Relaxed surfaces of Li2Si2O5 (Pbcm)

Miller indices refer to the conventional cell with roughly a = 5.9 Å, b = 4.8 Å, c = 14.5 Å. A slab's termination, or an adsorbate's site, needn't be the most stable one. Unless it was free, the lattice is the bulk crystal's, which may come from another functional.

A (001) slab (8 Li, 20 O and 8 Si atoms), relaxed in r2SCAN:
36
Lattice="4.8382 0 0 0 5.9588 0 0 0 26.8216" pbc="T T F"
Li 4.522 2.199 7.189
Li 2.103 3.76 7.189
O 2.686 2.031 7.287
O 0.267 3.928 7.287
O 0.566 0.546 7.936
O 2.986 5.413 7.936
Si 2.166 0.877 8.217
Si 4.585 5.082 8.217
O 2.34 1.229 9.792
O 4.759 4.73 9.792
Si 2.147 0.878 11.361
Si 4.566 5.081 11.361
O 0.555 0.536 11.635
O 2.974 5.423 11.635
O 2.64 2.023 12.324
O 0.221 3.935 12.324
Li 4.551 2.12 12.547
Li 2.132 3.839 12.547
Li 2.706 2.12 14.274
Li 0.287 3.839 14.274
O 4.617 2.023 14.497
O 2.198 3.935 14.497
O 1.864 0.536 15.187
O 4.283 5.423 15.187
Si 0.272 0.878 15.46
Si 2.691 5.081 15.46
O 0.079 1.229 17.03
O 2.498 4.73 17.03
Si 0.253 0.877 18.605
Si 2.672 5.082 18.605
O 1.853 0.546 18.885
O 4.272 5.413 18.885
O 4.571 2.031 19.534
O 2.152 3.928 19.534
Li 2.735 2.199 19.633
Li 0.316 3.76 19.633

A (100) slab (16 Li, 40 O and 16 Si atoms), relaxed in r2SCAN:
72
Lattice="4.8382 0 0 0 14.4973 0 0 0 24.2543" pbc="T T F"
Li 2.135 0.78 7.129
Li 2.135 6.469 7.129
Li 0.284 8.029 7.129
Li 0.284 13.717 7.129
O 0.243 1.063 7.15
O 0.243 6.185 7.15
O 2.176 8.312 7.15
O 2.176 13.434 7.15
O 4.772 3.624 7.835
O 2.485 10.873 7.835
Si 4.59 2.068 8.254
Si 4.59 5.181 8.254
Si 2.667 9.316 8.254
Si 2.667 12.43 8.254
O 2.988 1.816 8.611
O 2.988 5.433 8.611
O 4.269 9.064 8.611
O 4.269 12.682 8.611
O 0.567 1.851 9.689
O 0.567 5.398 9.689
O 1.852 9.1 9.689
O 1.852 12.646 9.689
Si 2.167 2.072 10.036
Si 2.167 5.176 10.036
Si 0.252 9.321 10.036
Si 0.252 12.425 10.036
O 2.402 3.624 10.443
O 0.017 10.873 10.443
O 2.639 1.072 11.158
O 2.639 6.177 11.158
O 4.619 8.321 11.158
O 4.619 13.425 11.158
Li 4.561 0.871 11.265
Li 4.561 6.377 11.265
Li 2.697 8.12 11.265
Li 2.697 13.626 11.265
Li 2.142 0.871 12.989
Li 2.142 6.377 12.989
Li 0.278 8.12 12.989
Li 0.278 13.626 12.989
O 0.22 1.072 13.096
O 0.22 6.177 13.096
O 2.2 8.321 13.096
O 2.2 13.425 13.096
O 4.821 3.624 13.811
O 2.436 10.873 13.811
Si 4.586 2.072 14.218
Si 4.586 5.176 14.218
Si 2.672 9.321 14.218
Si 2.672 12.425 14.218
O 2.986 1.851 14.565
O 2.986 5.398 14.565
O 4.271 9.1 14.565
O 4.271 12.646 14.565
O 0.569 1.816 15.643
O 0.569 5.433 15.643
O 1.85 9.064 15.643
O 1.85 12.682 15.643
Si 2.171 2.068 16
Si 2.171 5.181 16
Si 0.248 9.316 16
Si 0.248 12.43 16
O 2.353 3.624 16.419
O 0.066 10.873 16.419
Li 4.554 0.78 17.125
O 2.662 1.063 17.104
O 2.662 6.185 17.104
Li 4.554 6.469 17.125
Li 2.703 8.029 17.125
O 4.595 8.312 17.104
O 4.595 13.434 17.104
Li 2.703 13.717 17.125

A (111) slab (24 Li, 60 O and 24 Si atoms), relaxed in r2SCAN:
108
Lattice="7.6756 0 0 3.0497 14.976 0 0 0 24.7837" pbc="T T F"
Li 1.375 0.245 7.019
O 6.075 14.322 7.327
Li 9.139 7.499 7.514
O 3.019 6.625 7.579
O 3.811 10.336 7.594
O 0.583 1.709 7.657
Li 7.793 14.928 7.789
O 8.977 9.287 7.98
Si 5.264 10.406 8.224
O 4.837 1.781 8.362
Li 5.964 7.169 8.401
O 5.903 11.825 8.376
O 3.864 13.532 8.424
Si 2.429 10.207 8.527
Si 5.524 13.47 8.538
O 4.051 4.382 8.568
Si 3.816 2.856 8.749
O 5.949 9.114 8.714
O 7.744 6.784 8.841
O 9.641 11.724 8.837
Si 0.801 2.553 8.936
O 8.17 4.143 8.852
Si 3.503 5.95 8.895
O 9.036 14.246 9.153
Li 7.766 8.686 9.277
Si 10.198 13.185 9.283
O 2.438 2.423 9.429
Si 8.336 5.551 9.646
Li 6.025 1.066 9.683
O 4.709 6.633 9.694
O 2.262 5.719 10.013
O 3.098 9.643 9.961
O 6.006 13.929 9.982
O 7.677 1.98 10.28
Li 4.723 8.419 10.285
Li 3.012 0.79 10.555
Li 7.774 14.024 10.628
O 3.044 13.038 10.87
O 7.581 5.397 11.127
O 4.775 0.926 11.239
Li 5.84 6.414 11.173
O 8.428 9.22 11.155
Si 2.37 9.443 11.433
Li 4.832 13.826 11.447
O 5.996 8.286 11.674
Si 0.567 1.818 11.83
Li 3.008 6.266 11.764
O 1.731 0.761 11.907
O 8.394 12.722 12.046
O 3.009 8.196 12.154
Si 7.156 9.201 12.222
Si 10.012 12.434 12.231
O 1.003 3.297 12.342
O 2.541 10.82 12.276
O 6.673 10.737 12.441
O 5.135 3.214 12.508
Si 5.339 1.6 12.553
Si 8.195 4.833 12.562
O 4.666 5.838 12.629
O 6.957 1.312 12.738
O 5.945 13.273 12.877
Li 4.667 7.768 13.02
Si 7.109 12.216 12.954
O 1.679 5.748 13.11
Li 2.843 0.208 13.337
Si 5.305 4.591 13.35
O 2.901 13.108 13.544
O 6.923 4.814 13.629
Li 1.836 7.62 13.61
O 7.771 8.637 13.657
O 4.631 0.996 13.914
Li 7.577 0.01 14.155
Li 4.664 13.244 14.229
Li 2.953 5.615 14.499
O 7.675 12.053 14.504
O 1.67 0.105 14.802
O 4.577 4.391 14.822
O 5.414 8.315 14.771
O 2.967 7.401 15.09
Si 7.015 8.483 15.137
Li 9.327 12.968 15.101
O 5.238 11.611 15.355
Si 5.153 0.849 15.5
Li 7.586 5.348 15.506
O 9.365 14.764 15.631
Si 6.874 11.481 15.848
O 5.71 2.31 15.947
O 7.608 7.25 15.942
Si 4.173 8.084 15.888
O 7.181 9.891 15.932
Si 3.86 11.178 16.035
O 1.726 4.92 16.07
Si 2.152 0.564 16.246
O 3.625 9.652 16.216
Si 5.247 3.827 16.257
O 3.812 0.502 16.36
O 1.773 2.209 16.408
Li 1.712 6.865 16.382
O 2.838 12.253 16.422
Si 2.412 3.628 16.56
O 6.374 4.747 16.804
Li 2.932 14.082 16.994
O 7.093 12.325 17.126
O 3.865 3.698 17.189
O 4.657 7.409 17.204
Li 6.212 6.535 17.269
O 4.65 14.688 17.457
Li 6.301 13.789 17.765

A (121) slab (40 Li, 100 O and 40 Si atoms), relaxed in r2SCAN with the first 64 atoms held:
180
Lattice="12.8622 0 0 -5.5211 14.6696 0 0 0 25.2865" pbc="T T F"
Li 2.764 6.486 10.618
Si 1.835 12.612 10.662
Li 10.792 0.939 10.82
O -0.285 1.912 10.853
Li 9.411 8.283 10.879
O 0.209 9.261 10.949
O 9.285 6.359 11.144
Si 1.835 9.538 11.138
O 5.398 13.694 11.148
O 4.645 1.207 11.204
Si 8.062 5.372 11.273
Si 6.62 12.715 11.323
Li 2.764 1.038 11.46
O 8.521 3.84 11.547
O 6.161 11.172 11.525
Li -0.944 13.974 11.611
Si 8.062 2.297 11.749
Si 6.62 9.64 11.798
O 9.285 1.318 11.923
Si -0.015 5.474 11.934
O 5.398 8.653 11.927
O -2.826 13.805 11.867
O 1.611 5.751 12.123
Li 5.271 6.729 12.192
O 2.105 13.1 12.218
Li 3.89 14.073 12.252
Si -0.015 2.4 12.409
O -0.319 3.99 12.513
O 7.056 5.812 12.518
Li -0.944 8.526 12.454
O -0.876 6.59 12.64
O -2.826 8.764 12.646
O 7.55 13.162 12.614
O 1.611 2.193 12.673
Li 10.105 6.828 12.833
O 2.105 9.542 12.768
O -3.382 11.365 12.773
Si -3.686 12.955 12.878
Li 5.271 1.281 13.035
O 7.056 2.254 13.068
Li 3.89 8.625 13.094
O 7.55 9.604 13.164
O 11.987 1.549 13.419
O 3.763 6.701 13.359
Si -3.686 9.88 13.353
O -0.124 14.037 13.363
Si 2.541 5.715 13.488
Si 1.099 13.057 13.538
Li 10.105 1.38 13.675
O 0.64 11.514 13.74
O 3 4.183 13.762
Li 6.397 14.317 13.826
Si 2.541 2.64 13.964
Si 1.099 9.982 14.013
O 3.763 1.66 14.138
Si 7.326 5.817 14.149
O -0.124 8.996 14.143
O 4.515 14.148 14.082
O 8.952 6.093 14.338
Li -0.25 7.072 14.407
O -3.416 13.443 14.433
Li -1.631 14.416 14.467
Si 7.326 2.742 14.624
Li 6.397 8.869 14.669
O 4.8 10.231 6.481
Li 4.991 11.966 6.737
O 7.784 0.423 7.404
O 10.677 3.326 7.53
O 3.548 7.968 7.489
Si 4.607 9.091 7.49
Li -2.994 12.449 7.544
O -4.573 13.161 7.527
Si -1.653 4.852 7.744
O -0.086 4.866 7.758
Li 3.735 6.152 7.8
O 5.454 5.51 8.04
O 10.219 5.971 8.022
O 0.463 12.943 7.968
Si 11.182 1.957 8.219
Li 7.167 6.404 8.167
Li 9.854 7.9 8.173
O 8.027 8.109 8.174
O 5.682 12.742 8.2
O -0.136 1.735 8.254
Si 1.302 14.301 8.33
O 0.267 8.366 8.385
O 7.542 10.775 8.353
Si 7.235 12.417 8.424
Li 1.973 7.888 8.558
Li 8.314 1.643 8.664
Li 3.61 0.315 8.776
O 5.61 8.997 8.778
O 5.612 0.71 8.873
O 2.119 5.944 8.898
Si 7.266 9.289 8.898
O 10.139 1.145 8.989
O -0.819 10.738 8.966
O -1.967 13.121 8.95
Si 0.895 5.019 9.119
Si -0.598 12.317 9.085
Li 4.541 13.664 9.288
Si -0.592 9.145 9.43
O 1.326 3.495 9.488
Si 0.846 1.962 9.607
Si 5.498 5.045 9.562
O 2.382 13.678 9.577
O 2.014 0.93 9.693
O 5.213 3.388 9.702
O -2.023 8.448 9.719
O 7.127 5.309 9.937
O 7.626 12.785 10.038
Li -3.514 13.62 9.99
Si 5.58 1.858 10.09
Li -1.994 6.589 10.098
O -0.237 5.453 10.272
Li 4.578 8.074 10.274
O 7.202 1.874 10.43
O 2.723 8.43 10.438
O 4.626 5.974 10.542
O 7.6 9.222 10.53
O 2.246 11.056 10.54
O 0.177 12.69 10.519
O 6.915 4.298 14.746
O 4.534 9.381 14.745
O 8.984 2.664 14.768
O 1.561 6.133 14.757
O 6.438 6.925 14.849
O 1.959 13.481 14.856
Li 4.583 7.28 15.012
O -3.465 9.902 15.014
O 1.535 2.57 15.248
Li -1.707 8.765 15.188
Si 3.581 13.496 15.196
Li -0.187 1.734 15.296
O 2.034 10.045 15.35
O -1.679 6.907 15.567
O 3.947 11.967 15.584
O 7.147 14.425 15.594
O 6.779 1.677 15.709
Si 3.663 10.309 15.725
Si -4.547 13.392 15.679
O 7.835 11.86 15.799
Si 9.753 6.21 15.857
Li 4.62 1.691 15.999
Si 9.759 3.038 16.201
Si 8.266 10.336 16.167
O 11.128 2.233 16.336
O 9.98 4.616 16.321
O -0.978 14.21 16.298
Si 1.895 6.066 16.389
O 7.042 9.411 16.389
O 3.549 14.645 16.414
Li 11.072 0.37 16.511
O 3.551 6.357 16.509
Li 0.847 13.711 16.622
Li 7.188 7.466 16.729
Si 1.926 2.938 16.863
O 1.619 4.58 16.933
O 8.894 6.988 16.902
Si 7.859 1.053 16.957
O -3.566 13.619 17.033
O 3.479 2.612 17.087
O 1.134 7.245 17.113
Li -0.693 7.455 17.114
Li 1.994 8.951 17.119
Si -2.021 13.397 17.068
O 3.707 9.844 17.247
O 8.698 2.411 17.319
O -1.058 9.383 17.264
Li 5.426 9.203 17.487
O -3.615 10.489 17.528
Si -2.048 10.502 17.543
Li -0.707 2.906 17.742
O 0.871 2.194 17.759
Si 4.554 6.264 17.796
O 5.613 7.386 17.797
O -1.516 12.029 17.756
O 6.898 0.262 17.882
Li 4.17 3.389 18.55
O 4.361 5.123 18.806

A (011) slab (24 Li, 60 O and 24 Si atoms), relaxed in r2SCAN with the first 52 atoms held:
108
Lattice="5.9588 0 0 0 15.2833 0 0 0 29.3276" pbc="T T F"
O 5.427 1.905 11.275
O 2.012 1.085 11.363
Si 0.888 9.69 11.619
Li 3.841 0.732 11.769
O 2.012 8.594 11.761
Si 0.888 1.876 12.134
O 5.427 9.197 12.323
O 1.3 11.1 12.308
O 1.3 3.417 12.431
O 5.427 5.32 12.415
Si 0.888 12.641 12.604
O 2.012 5.924 12.977
Li 3.841 13.785 12.969
Si 0.888 4.828 13.119
O 2.012 13.432 13.376
Li 3.841 5.962 13.514
Li 2.118 7.79 13.519
O 5.427 12.612 13.463
O 0.532 1.14 13.57
O 3.946 0.319 13.657
Si 5.071 8.924 13.914
O 3.946 7.828 14.056
Li 2.118 15.25 14.064
Si 5.071 1.111 14.429
O 0.532 8.431 14.618
O 4.659 10.334 14.602
O 4.659 2.652 14.725
O 0.532 4.555 14.71
Si 5.071 11.875 14.899
O 3.946 5.158 15.272
Li 2.118 13.019 15.264
Si 5.071 4.062 15.414
O 3.946 12.667 15.67
Li 2.118 5.196 15.809
Li 3.841 7.024 15.813
O 0.532 11.846 15.758
O 5.427 0.374 15.864
O 2.012 14.837 15.952
Si 0.888 8.158 16.209
O 2.012 7.062 16.35
Li 3.841 14.484 16.358
Si 0.888 0.345 16.723
O 5.427 7.666 16.913
O 1.3 9.569 16.897
O 1.3 1.886 17.02
O 5.427 3.789 17.004
Si 0.888 11.109 17.194
O 2.012 4.392 17.567
Li 3.841 12.254 17.558
Si 0.888 3.296 17.708
O 2.012 11.901 17.965
O 5.427 11.081 18.052
Li 4.08 11.679 6.975
O 3.22 13.3 7.104
O 0.749 14.642 7.101
O 5.243 10.458 7.698
Si 1.848 13.522 7.791
Si 0.602 0.163 8.528
Li 3.693 0.183 8.485
O 1.164 12.217 8.474
O 0.506 1.774 8.838
Si 5.929 11.141 8.921
O 3.862 1.956 9.098
O 2.004 14.736 9.061
Li 0.364 8.045 9.262
O 5.301 14.735 9.253
Si 5.173 2.538 9.75
Li 2.244 2.224 9.777
O 4.864 12.089 9.76
O 5.288 4.129 9.94
O 0.53 9.983 10.008
O 0.513 6.476 10.154
Si 5.055 13.557 10.39
Si 5.239 5.648 10.732
O 3.875 6.459 10.662
Li 2.094 14.526 10.946
Li 2.079 6.589 11.13
O 0.506 13.481 11.245
O 3.846 14.11 11.215
Li 3.835 8.192 11.439
Li 3.835 4.794 17.888
O 3.846 14.159 18.112
O 0.506 14.789 18.083
Li 2.079 6.397 18.197
Li 2.094 13.744 18.381
Si 5.239 7.338 18.595
O 3.875 6.527 18.665
Si 5.055 14.712 18.937
O 0.513 6.51 19.173
O 0.53 3.003 19.319
O 5.288 8.857 19.387
O 4.864 0.897 19.567
Si 5.173 10.448 19.578
Li 2.244 10.762 19.55
Li 0.364 4.941 20.066
O 5.301 13.534 20.074
O 3.862 11.03 20.229
O 2.004 13.533 20.267
Si 5.929 1.845 20.407
O 0.506 11.212 20.489
Si 0.602 12.823 20.8
Li 3.693 12.803 20.843
O 1.164 0.769 20.853
Si 1.848 14.748 21.537
O 5.243 2.527 21.63
O 0.749 13.628 22.227
O 3.22 14.969 22.224
Li 4.08 1.307 22.352

A (011) slab (24 Li, 60 O and 24 Si atoms), relaxed in r2SCAN:
108
Lattice="5.9588 0 0 0 15.2833 0 0 0 27.9348" pbc="T T F"
O 3.432 2.033 7.414
Li 1.763 0.946 7.502
Li 5.153 7.733 7.459
O 4.402 9.558 7.516
O 5.081 12.293 7.467
O 0.484 14.726 7.515
Si 5.322 10.77 7.776
Si 4.461 2.794 8.248
O 4.785 4.322 8.161
O 0.477 6.453 8.213
Si 5.482 13.754 8.31
O 0.738 10.403 8.483
O 3.942 6.791 8.769
Si 5.175 5.791 8.902
Li 2.067 14.302 8.852
O 4.109 14.196 9.024
Li 2.066 6.773 9.18
Li 3.824 8.588 9.339
O 5.322 1.988 9.351
O 1.888 0.986 9.457
O 0.574 13.119 9.454
Li 3.759 0.628 9.783
O 2.097 8.644 9.987
Si 1.005 9.76 9.988
Si 0.834 1.892 10.199
O 1.292 3.424 10.446
O 5.411 5.325 10.497
O 5.478 9.222 10.517
O 1.381 11.038 10.91
Si 0.939 12.605 10.938
Li 3.939 13.785 11.027
O 2.018 5.91 11.072
Si 0.877 4.831 11.185
O 0.483 1.205 11.649
Li 3.849 5.974 11.612
O 2.106 13.466 11.554
O 3.933 0.353 11.673
Li 2.138 7.735 11.677
O 5.47 12.682 11.776
Li 2.128 0.002 12.135
Si 5.089 8.925 12.11
O 3.956 7.84 12.237
Si 5.024 1.133 12.503
O 0.52 4.506 12.774
O 0.537 8.407 12.822
O 4.71 10.342 12.805
O 4.592 2.655 12.857
Si 5.089 11.875 13.166
O 3.95 5.18 13.388
Li 2.15 13.039 13.443
Si 5.058 4.067 13.518
O 5.407 0.351 13.906
Li 2.112 5.195 13.935
O 3.929 12.615 13.93
Li 3.847 7.025 14
O 0.552 11.869 14.029
O 2.03 14.888 14.005
Si 0.901 8.154 14.417
O 2.009 7.041 14.546
Li 3.808 14.464 14.492
Si 0.87 0.345 14.769
O 1.249 1.878 15.13
O 5.422 3.814 15.112
O 1.367 9.566 15.078
O 5.439 7.714 15.161
Si 0.935 11.087 15.432
O 2.003 4.38 15.698
Si 0.87 3.295 15.824
Li 3.831 12.218 15.8
O 0.489 14.822 16.158
Li 3.82 4.485 16.258
Li 2.11 6.246 16.323
O 5.476 11.016 16.285
O 2.026 11.867 16.262
O 3.853 14.037 16.38
Si 5.082 7.389 16.75
O 3.941 6.31 16.863
Li 2.02 13.719 16.908
O 4.577 1.182 17.024
Si 5.02 14.899 16.997
O 0.481 2.998 17.418
O 0.548 6.895 17.438
O 4.666 8.796 17.489
Si 5.125 10.329 17.736
Si 4.954 2.46 17.947
O 3.862 3.576 17.947
Li 2.199 11.592 18.151
O 4.071 11.234 18.478
O 5.385 14.384 18.481
Li 2.134 3.632 18.596
O 0.636 10.232 18.584
Li 3.893 5.447 18.755
O 1.85 13.307 18.91
Si 0.783 6.43 19.033
Li 3.892 13.202 19.082
O 2.017 5.429 19.166
O 5.221 1.817 19.452
Si 0.477 13.749 19.625
O 5.482 5.768 19.722
Si 1.497 9.426 19.687
O 1.174 7.898 19.774
Si 0.637 1.45 20.159
O 1.557 2.662 20.419
Li 4.196 11.274 20.433
O 5.475 12.778 20.419
Li 0.806 4.487 20.476
O 2.527 10.187 20.52
O 0.878 15.21 20.468

A (120) slab (40 Li, 100 O and 40 Si atoms), relaxed in r2SCAN with the first 68 atoms held:
180
Lattice="12.8622 0 0 0 14.4973 0 0 0 25.1016" pbc="T T F"
O 8.217 8.322 10.479
O 8.217 13.424 10.479
O 0.285 9.073 10.718
O 0.285 12.673 10.718
Si 0.721 2.069 10.845
Si 0.721 5.18 10.845
O 1.944 1.074 10.868
O 1.18 3.624 10.881
O 1.944 6.175 10.868
Li 2.07 8.117 10.9
Li 2.07 13.629 10.9
O 7.66 10.873 11.001
O 5.73 9.073 11.118
O 5.73 12.673 11.118
Si 7.356 9.317 11.347
Si 7.356 12.429 11.347
Si 5.506 2.069 11.513
Si 5.506 5.18 11.513
O 7.132 1.824 11.742
O 7.132 5.424 11.742
O 5.202 3.624 11.859
Li 10.792 0.868 11.96
Li 10.792 6.381 11.96
O 10.919 8.322 11.993
Si 12.141 9.317 12.016
O 11.682 10.873 11.979
Si 12.141 12.429 12.016
O 10.919 13.424 11.993
O 12.577 1.824 12.142
O 12.577 5.424 12.142
O 4.645 1.074 12.382
O 4.645 6.175 12.382
Li 4.577 8.117 12.493
Li 4.577 13.629 12.493
Li 2.764 0.868 12.609
Li 2.764 6.381 12.609
O 2.696 8.322 12.72
O 2.696 13.424 12.72
O 7.626 9.073 12.959
O 7.626 12.673 12.959
O 9.285 1.074 13.109
Si 8.062 2.069 13.086
O 8.521 3.624 13.122
Si 8.062 5.18 13.086
O 9.285 6.175 13.109
Li 9.411 8.117 13.141
Li 9.411 13.629 13.141
O 2.139 10.873 13.243
O 0.209 9.073 13.36
O 0.209 12.673 13.36
Si 1.835 9.317 13.589
Si 1.835 12.429 13.589
Si 12.847 2.069 13.754
Si 12.847 5.18 13.754
O 1.611 1.824 13.983
O 1.611 5.424 13.983
O 12.543 3.624 14.1
Li 5.271 0.868 14.202
Li 5.271 6.381 14.202
O 5.398 8.322 14.234
O 6.161 10.873 14.221
O 5.398 13.424 14.234
Si 6.62 9.317 14.257
Si 6.62 12.429 14.257
O 7.056 1.824 14.384
O 7.056 5.424 14.384
O 11.987 1.074 14.623
O 11.987 6.175 14.623
O 2.916 3.624 7.083
Si 3.353 2.086 7.305
Si 3.353 5.163 7.305
O 2.309 0.988 7.445
O 4.918 1.909 7.355
O 4.918 5.339 7.355
O 2.309 6.26 7.445
Li 9.225 0.66 7.501
Li 9.225 6.589 7.501
O 10.901 1.387 7.712
O 10.901 5.861 7.712
O 8.783 8.405 7.704
O 8.783 13.341 7.704
Li 12.679 0.656 7.8
Li 12.679 6.593 7.8
Li 6.98 7.977 7.818
Li 6.98 13.769 7.818
Li 2.253 8.083 8.242
O 0.365 8.329 8.21
O 0.365 13.417 8.21
Li 2.253 13.663 8.242
O 7.34 1.12 8.361
O 7.34 6.129 8.361
O 5.736 8.993 8.445
O 5.736 12.753 8.445
Si 6.112 2.069 8.528
O 6.524 3.624 8.514
Si 6.112 5.18 8.528
O 8.951 10.873 8.84
O 12.625 10.873 8.809
Si 9.238 9.29 8.884
Si 9.238 12.456 8.884
Si 10.99 2.036 9.161
Si 10.99 5.212 9.161
Si 12.482 9.306 9.18
Si 12.482 12.44 9.18
O 10.679 3.624 9.264
O 10.805 9.064 9.33
O 10.805 12.682 9.33
O 12.616 1.818 9.559
O 12.616 5.43 9.559
Si 4.811 9.323 9.662
Si 4.811 12.423 9.662
O 3.5 8.352 9.754
O 4.299 10.873 9.796
O 3.5 13.394 9.754
O 5.212 1.816 9.901
O 5.212 5.432 9.901
Li 3.631 0.669 10.165
Li 8.207 0.968 10.154
O 10.071 1.259 10.243
O 10.071 5.989 10.243
Li 8.207 6.281 10.154
Li 3.631 6.58 10.165
Li 10.139 7.761 10.504
Li 10.139 13.985 10.504
Li 10.064 0.513 14.597
Li 10.064 6.736 14.597
Li 3.71 7.918 14.936
Li 11.996 8.217 14.947
O 10.132 8.508 14.859
O 10.132 13.238 14.859
Li 11.996 13.529 14.947
Li 3.71 13.828 14.936
O 2.129 9.065 15.2
O 2.129 12.681 15.2
O 3.841 1.103 15.347
O 3.042 3.624 15.305
O 3.841 6.146 15.347
Si 2.53 2.074 15.44
Si 2.53 5.174 15.44
O 7.587 9.067 15.543
O 7.587 12.679 15.543
O 9.399 1.815 15.772
O 9.399 5.434 15.772
O 9.524 10.873 15.838
Si 7.721 2.057 15.922
Si 7.721 5.192 15.922
Si 9.213 9.285 15.941
Si 9.213 12.461 15.941
Si 10.966 2.041 16.217
Si 10.966 5.208 16.217
O 7.578 3.624 16.293
O 11.252 3.624 16.261
Si 1.229 9.317 16.574
O 0.817 10.873 16.588
Si 1.229 12.429 16.574
O 1.605 1.744 16.657
O 1.605 5.505 16.657
O 0.001 8.369 16.741
O 0.001 13.377 16.741
Li 5.088 0.834 16.86
O 6.976 1.081 16.892
O 6.976 6.168 16.892
Li 5.088 6.414 16.86
Li 0.361 0.728 17.284
Li 0.361 6.52 17.284
Li 7.524 7.904 17.301
Li 7.524 13.842 17.301
O 11.42 1.157 17.398
O 11.42 6.092 17.398
O 9.303 8.636 17.39
O 9.303 13.11 17.39
Li 10.978 7.908 17.601
Li 10.978 13.838 17.601
O 5.032 8.237 17.656
O 2.423 9.158 17.747
O 2.423 12.588 17.747
O 5.032 13.509 17.656
Si 3.988 9.334 17.797
Si 3.988 12.412 17.797
O 4.425 10.873 18.019
